Relaxed structures: Pnnm CaCl2(010) on I4/mmm Ca4Bi2O(001)

5 cells of CaCl2(010) on 6 of Ca4Bi2O(001), with [10-2] along [2-10]; the film is strained by +2.1% and +1.9% in the plane and −2.5% along its normal. The learned potential PET-MAD placed the film on the substrate, for up to three pairs of terminations. DFT then relaxed up to 6 Å on each side of the interface, with the rest of the substrate held and the rest of the film rigid, and the same atoms of each slab alone.

The interface (36 Bi, 102 Ca, 60 Cl and 18 O atoms), relaxed in r2SCAN+rVV10:
216
Lattice="4.7218 9.4436 0 -9.4436 9.4436 0 0 0 56" pbc="T T F"
Ca -0.003 4.722 7.046
Ca -4.724 9.444 7.046
Ca -0.003 9.444 7.046
Ca 4.719 9.444 7.046
Ca -4.724 14.165 7.046
Ca -0.003 14.165 7.046
Bi -2.367 7.083 7.19
Bi 2.355 7.083 7.19
Bi -7.088 11.805 7.19
Bi -2.367 11.805 7.19
Bi 2.355 11.805 7.19
Bi -2.367 16.526 7.19
O -0.001 4.72 9.508
O -4.723 9.442 9.508
O -0.001 9.442 9.508
O 4.721 9.442 9.508
O -4.723 14.164 9.508
O -0.001 14.164 9.508
Ca -0.001 2.36 9.573
Ca -2.363 4.721 9.571
Ca 2.358 4.721 9.571
Ca -4.722 7.082 9.573
Ca -0.001 7.082 9.573
Ca -7.085 9.443 9.571
Ca -2.363 9.443 9.571
Ca 2.358 9.443 9.571
Ca -4.722 11.803 9.573
Ca -0.001 11.803 9.573
Ca -2.363 14.165 9.571
Ca -4.722 16.525 9.573
Bi -2.361 2.361 11.89
Bi -7.083 7.083 11.89
Bi -2.361 7.083 11.89
Bi 2.361 7.083 11.89
Bi -7.083 11.805 11.89
Bi -2.361 11.805 11.89
Ca 0 0 12.262
Ca -4.722 4.722 12.262
Ca 0 4.722 12.262
Ca -4.722 9.444 12.262
Ca 0 9.444 12.262
Ca -4.722 14.165 12.262
Ca -2.361 2.361 15.12
Ca -7.083 7.083 15.12
Ca -2.361 7.083 15.12
Ca 2.361 7.083 15.12
Ca -7.083 11.805 15.12
Ca -2.361 11.805 15.12
Bi 0 0 15.491
Bi -4.722 4.722 15.491
Bi 0 4.722 15.491
Bi -4.722 9.444 15.491
Bi 0 9.444 15.491
Bi -4.722 14.165 15.491
O -2.361 2.361 17.807
Ca 0 2.361 17.807
Ca -2.361 4.722 17.807
Ca 2.361 4.722 17.807
O -7.083 7.083 17.807
Ca -4.722 7.083 17.807
O -2.361 7.083 17.807
Ca 0 7.083 17.807
O 2.361 7.083 17.807
Ca -7.083 9.444 17.807
Ca -2.361 9.444 17.807
Ca 2.361 9.444 17.807
O -7.083 11.805 17.807
Ca -4.722 11.805 17.807
O -2.361 11.805 17.807
Ca 0 11.805 17.807
Ca -2.361 14.165 17.807
Ca -4.722 16.526 17.807
Bi 0 0 20.124
Bi -4.722 4.722 20.124
Bi 0 4.722 20.124
Bi -4.722 9.444 20.124
Bi 0 9.444 20.124
Bi -4.722 14.165 20.124
Ca -2.361 2.361 20.495
Ca -7.083 7.083 20.495
Ca -2.361 7.083 20.495
Ca 2.361 7.083 20.495
Ca -7.083 11.805 20.495
Ca -2.361 11.805 20.495
Ca 0 0 23.353
Ca -4.722 4.722 23.353
Ca 0 4.722 23.353
Ca -4.722 9.444 23.353
Ca 0 9.444 23.353
Ca -4.722 14.165 23.353
Bi -2.361 2.361 23.724
Bi -7.083 7.083 23.724
Bi -2.361 7.083 23.724
Bi 2.361 7.083 23.724
Bi -7.083 11.805 23.724
Bi -2.361 11.805 23.724
O -0.014 4.736 25.777
Ca 2.297 4.728 26.025
Ca -4.71 7.081 26.037
Ca -0.001 7.061 26.043
Ca -2.347 9.42 26.025
Ca -4.756 11.789 25.981
Ca -2.33 14.162 26.013
Ca -4.714 16.549 26.023
O 0.005 0.015 26.066
Ca -0.017 2.41 26.083
Ca -2.332 4.738 26.062
O -4.748 9.445 26.062
O 0.015 9.431 26.099
Ca 2.375 9.441 26.059
Ca -7.112 9.47 26.053
Ca 0.028 11.789 26.062
O -4.707 14.161 26.075
O 0.005 14.157 26.089
Bi -2.404 11.779 28.278
Bi -2.368 7.117 28.361
Bi 2.465 7.067 28.374
Bi -7.154 11.896 28.418
Ca -4.729 14.105 28.413
Bi -2.342 16.502 28.448
Bi 2.336 11.788 28.454
Ca -4.744 9.468 28.555
Ca -4.729 4.75 28.657
Ca 0.016 9.373 28.705
Ca -9.417 9.46 28.714
Ca -0.058 4.948 29.176
Cl -4.874 10.015 31.196
Cl -0.779 13.475 31.213
Cl -4.363 18.196 31.344
Cl -1.682 4.691 31.428
Ca -2.49 11.298 31.397
Cl 1.099 6.206 31.553
Cl -0.188 9.845 31.567
Ca 1.447 12.057 31.751
Ca -6.477 7.855 31.892
Ca -5.715 15.911 31.85
Ca 0.493 3.956 32.865
Cl -4.141 7.094 32.93
Cl -6.268 13.242 32.92
Cl -3.229 15.213 32.967
Cl -1.072 1.801 33.154
Cl -3.155 11.455 34.045
Cl -7.077 9.538 34.114
Cl 3.163 7.611 34.216
Cl 0.532 13.028 34.296
Cl -0.449 5.672 34.596
Ca -3.105 6.011 35.095
Ca -5.729 11.699 35.124
Ca -2.048 13.702 35.105
Ca -0.154 0.333 35.193
Ca 0.722 7.99 35.309
Cl 1.059 2.625 36.22
Cl -5.551 6.402 36.22
Cl -1.774 8.291 36.22
Cl 2.004 10.18 36.22
Cl -4.607 13.957 36.22
Cl -2.244 4.512 37.269
Cl 1.533 6.4 37.269
Cl -5.077 10.178 37.269
Cl -1.3 12.067 37.269
Cl -4.133 17.733 37.269
Ca 0.279 4.185 38.322
Ca -6.331 7.962 38.322
Ca -2.554 9.851 38.322
Ca 1.224 11.74 38.322
Ca -5.387 15.517 38.322
Cl -0.973 1.968 39.372
Cl -3.805 7.634 39.372
Cl -0.028 9.523 39.372
Cl -6.639 13.3 39.372
Cl -2.861 15.189 39.372
Cl -0.501 5.747 40.422
Cl 3.276 7.636 40.422
Cl -7.112 9.525 40.422
Cl -3.335 11.414 40.422
Cl 0.443 13.302 40.422
Ca -0.193 0.408 41.475
Ca -3.026 6.074 41.475
Ca 0.752 7.963 41.475
Ca -5.859 11.741 41.475
Ca -2.081 13.629 41.475
Cl 1.059 2.625 42.526
Cl -5.551 6.402 42.526
Cl -1.774 8.291 42.526
Cl 2.004 10.18 42.526
Cl -4.607 13.957 42.526
Cl -2.244 4.512 43.575
Cl 1.533 6.4 43.575
Cl -5.077 10.178 43.575
Cl -1.3 12.067 43.575
Cl -4.133 17.733 43.575
Ca 0.277 4.189 44.622
Ca -6.334 7.967 44.622
Ca -2.557 9.856 44.622
Ca 1.221 11.744 44.622
Ca -5.39 15.522 44.622
Cl -0.953 1.929 45.603
Cl -3.786 7.595 45.603
Cl -0.009 9.484 45.603
Cl -6.619 13.261 45.603
Cl -2.842 15.15 45.603
Cl -0.454 5.652 46.794
Cl 3.324 7.541 46.794
Cl -7.064 9.429 46.794
Cl -3.287 11.318 46.794
Cl 0.49 13.207 46.794
Ca -0.218 0.458 47.74
Ca -3.051 6.124 47.74
Ca 0.726 8.013 47.74
Ca -5.884 11.79 47.74
Ca -2.107 13.679 47.74
Cl -5.418 6.139 48.964
Cl -1.64 8.028 48.964
Cl 2.137 9.917 48.964
Cl -8.251 11.806 48.964
Cl -4.473 13.694 48.964

The strained slab of Pnnm CaCl2(010) alone (30 Ca and 60 Cl atoms), relaxed in r2SCAN+rVV10:
90
Lattice="4.7218 9.4436 0 -9.4436 9.4436 0 0 0 32" pbc="T T F"
Cl -2.139 4.3 6.932
Cl 1.64 6.186 6.934
Cl -4.97 9.963 6.934
Cl -1.19 11.85 6.931
Cl -4.025 17.518 6.932
Ca 0.229 4.284 8.159
Ca -6.381 8.057 8.16
Ca -2.603 9.948 8.16
Ca 1.176 11.837 8.16
Ca -5.437 15.614 8.159
Cl -0.945 1.912 9.098
Cl -3.779 7.577 9.097
Cl -0.001 9.469 9.097
Cl -6.613 13.245 9.099
Cl -2.836 15.13 9.097
Cl -0.504 5.753 10.295
Cl 3.273 7.641 10.295
Cl -7.115 9.528 10.296
Cl -3.337 11.419 10.295
Cl 0.439 13.307 10.295
Ca -0.219 0.457 11.278
Ca -3.051 6.123 11.278
Ca 0.726 8.012 11.278
Ca -5.885 11.788 11.278
Ca -2.108 13.678 11.279
Cl 1.036 2.671 12.325
Cl -5.574 6.448 12.325
Cl -1.797 8.337 12.325
Cl 1.98 10.226 12.325
Cl -4.63 14.003 12.325
Cl -2.268 4.557 13.373
Cl 1.51 6.446 13.373
Cl -5.101 10.223 13.373
Cl -1.323 12.112 13.373
Cl -4.156 17.778 13.373
Ca 0.256 4.231 14.427
Ca -6.354 8.008 14.427
Ca -2.577 9.897 14.427
Ca 1.201 11.786 14.427
Ca -5.41 15.563 14.427
Cl -0.996 2.013 15.477
Cl -3.829 7.679 15.477
Cl -0.051 9.568 15.477
Cl -6.662 13.346 15.477
Cl -2.885 15.234 15.477
Cl -0.525 5.793 16.527
Cl 3.253 7.682 16.527
Cl -7.135 9.57 16.527
Cl -3.358 11.459 16.527
Cl 0.42 13.348 16.527
Ca -0.216 0.454 17.58
Ca -3.049 6.12 17.58
Ca 0.728 8.009 17.58
Ca -5.882 11.786 17.58
Ca -2.105 13.675 17.58
Cl 1.036 2.671 18.631
Cl -5.574 6.448 18.631
Cl -1.797 8.337 18.631
Cl 1.98 10.226 18.631
Cl -4.63 14.003 18.631
Cl -2.268 4.557 19.679
Cl 1.51 6.446 19.679
Cl -5.101 10.223 19.679
Cl -1.323 12.112 19.679
Cl -4.156 17.778 19.679
Ca 0.253 4.235 20.727
Ca -6.357 8.012 20.727
Ca -2.58 9.901 20.727
Ca 1.198 11.79 20.727
Ca -5.413 15.567 20.727
Cl -0.976 1.975 21.708
Cl -3.809 7.641 21.708
Cl -0.032 9.53 21.708
Cl -6.642 13.307 21.708
Cl -2.865 15.196 21.708
Cl -0.477 5.697 22.899
Cl 3.3 7.586 22.899
Cl -7.088 9.475 22.899
Cl -3.31 11.364 22.899
Cl 0.467 13.252 22.899
Ca -0.241 0.503 23.845
Ca -3.074 6.17 23.845
Ca 0.703 8.058 23.845
Ca -5.908 11.836 23.845
Ca -2.13 13.725 23.845
Cl 1.169 2.408 25.069
Cl -5.441 6.185 25.069
Cl -1.664 8.074 25.069
Cl 2.114 9.962 25.069
Cl -4.497 13.74 25.069
